Relaxed point defects in CoSi (P213)

Each is one defect in a periodic cell, named by the atoms that it adds and removes. Nearby atoms may have rearranged, and its site needn't be the most stable one. Unless it was free, the lattice is the bulk crystal's, which may come from another functional.

Zn in place of one Si atom (Co36Si35Zn, net moment 1.5 μB), relaxed in r2SCAN:
72
Lattice="0 -4.383 -8.766 -8.766 0 4.383 -4.383 8.766 0" pbc="T T T"
Si -2.61 -2.604 -6.982
Co -4.849 2.639 -7.035
Si -4.782 -3.989 -6.178
Si -4.795 0.41 -6.157
Si -4.767 4.803 -6.189
Co -7.029 -0.481 -6.1
Co -2.657 -0.45 -6.113
Co -7.029 3.923 -6.108
Co -6.074 -2.663 -4.908
Co -1.72 -2.655 -4.854
Si -8.355 -1.804 -4.767
Si -3.956 -1.778 -4.803
Co -10.502 1.735 -4.841
Co -6.119 1.719 -4.831
Si -8.359 2.601 -4.787
Si -3.987 2.593 -4.785
Co -8.348 -3.969 -3.972
Si -10.56 -0.404 -3.984
Si -1.769 -0.417 -3.981
Si -10.573 3.989 -3.956
Si -6.162 3.976 -3.977
Si -6.175 -0.43 -3.937
Co -8.313 0.456 -3.926
Co -3.907 0.459 -3.91
Co -3.924 4.841 -3.928
Co -8.317 4.854 -3.925
Co -9.293 -1.707 -2.666
Co -4.754 -1.701 -2.669
Co -9.232 2.659 -2.652
Co -4.833 7.028 -2.666
Zn -6.983 -2.599 -2.593
Si -11.369 1.771 -2.604
Si -6.994 1.792 -2.599
Si -2.6 1.79 -2.603
Co -4.847 2.656 -2.649
Si -6.968 6.162 -2.613
Si -9.177 0.414 -1.783
Si -4.799 0.419 -1.777
Si -9.211 4.817 -1.783
Si -4.796 4.795 -1.788
Co -2.66 -0.457 -1.736
Co -7.03 -0.373 -1.705
Co -11.432 3.854 -1.705
Co -7.049 3.935 -1.743
Co -2.654 3.924 -1.735
Co -10.494 1.724 -0.453
Co -1.745 1.721 -0.468
Co -6.118 6.116 -0.462
Si -8.323 -1.788 -0.444
Co -6.115 1.748 -0.449
Si -8.363 2.611 -0.41
Si -3.974 2.601 -0.415
Co -10.462 6.118 -0.375
Si -8.351 6.979 -0.403
Si -3.978 6.979 -0.418
Si -6.162 -0.41 0.412
Si -10.547 3.971 0.413
Si -6.169 3.975 0.4
Si -6.168 8.349 0.41
Co -8.312 0.467 0.459
Co -3.921 0.461 0.459
Co -8.298 4.836 0.478
Co -3.932 4.838 0.455
Co -9.224 2.652 1.74
Co -4.848 2.664 1.729
Co -9.208 7.033 1.745
Si -6.991 1.782 1.765
Si -11.362 6.163 1.784
Si -6.981 6.161 1.791
Si -9.177 0.405 2.593
Si -9.175 4.787 2.612
Co -11.415 8.308 2.648
